Relaxed crystal structures

In3Te (Pm-3m), relaxed in r2SCAN+rVV10:
{"group": "Pm-3m", "cell": {"a": 4.864}, "sites": [["Te", "1a", 0, 0, 0], ["In", "3c", 0, 0.5, 0.5]]}

Pd2InTe (Fm-3m), relaxed in r2SCAN+rVV10:
{"group": "Fm-3m", "cell": {"a": 6.708}, "sites": [["In", "4a", 0, 0, 0], ["Te", "4b", 0.5, 0.5, 0.5], ["Pd", "8c", 0.25, 0.25, 0.25]]}

InBi2Te (R-3m), relaxed in r2SCAN+rVV10:
{"group": "R-3m", "cell": {"a": 4.409, "c": 22.399}, "sites": [["In", "3a", 0, 0, 0], ["Te", "3b", 0, 0, 0.5], ["Bi", "6c", 0, 0, 0.2565]]}

Bi (Pm-3m), no spin, relaxed in r2SCAN+rVV10:
{"group": "Pm-3m", "cell": {"a": 3.233}, "sites": [["Bi", "1a", 0, 0, 0]]}

InPb2Te (R-3m), relaxed in PBE:
{"group": "R-3m", "cell": {"a": 4.249, "c": 25.609}, "sites": [["In", "3a", 0, 0, 0], ["Te", "3b", 0, 0, 0.5], ["Pb", "6c", 0, 0, 0.2478]]}

InSb2Te (R-3m), relaxed in PBE:
{"group": "R-3m", "cell": {"a": 4.386, "c": 21.717}, "sites": [["In", "3a", 0, 0, 0], ["Te", "3b", 0, 0, 0.5], ["Sb", "6c", 0, 0, 0.254]]}

InSbTe (P3m1), relaxed in PBE:
{"group": "P3m1", "cell": {"a": 4.347, "c": 5.555}, "sites": [["In", "1a", 0, 0, 0], ["Sb", "1b", "1/3", "2/3", 0.3072], ["Te", "1c", "2/3", "1/3", 0.6723]]}

InTe (R-3m), relaxed in PBE:
{"group": "R-3m", "cell": {"a": 4.285, "c": 24.909}, "sites": [["In", "6c", 0, 0, 0.1208], ["Te", "6c", 0, 0, 0.3923]]}

InSb2Te (R-3m), relaxed in r2SCAN+rVV10:
{"group": "R-3m", "cell": {"a": 4.321, "c": 21.501}, "sites": [["In", "3a", 0, 0, 0], ["Te", "3b", 0, 0, 0.5], ["Sb", "6c", 0, 0, 0.255]]}

In3Sb2Te3 (R-3m), relaxed in r2SCAN+rVV10:
{"group": "R-3m", "cell": {"a": 4.304, "c": 43.74}, "sites": [["Te", "3a", 0, 0, 0], ["Te", "6c", 0, 0, 0.1272], ["Sb", "6c", 0, 0, 0.2538], ["In", "6c", 0, 0, 0.3768], ["In", "3b", 0, 0, 0.5]]}
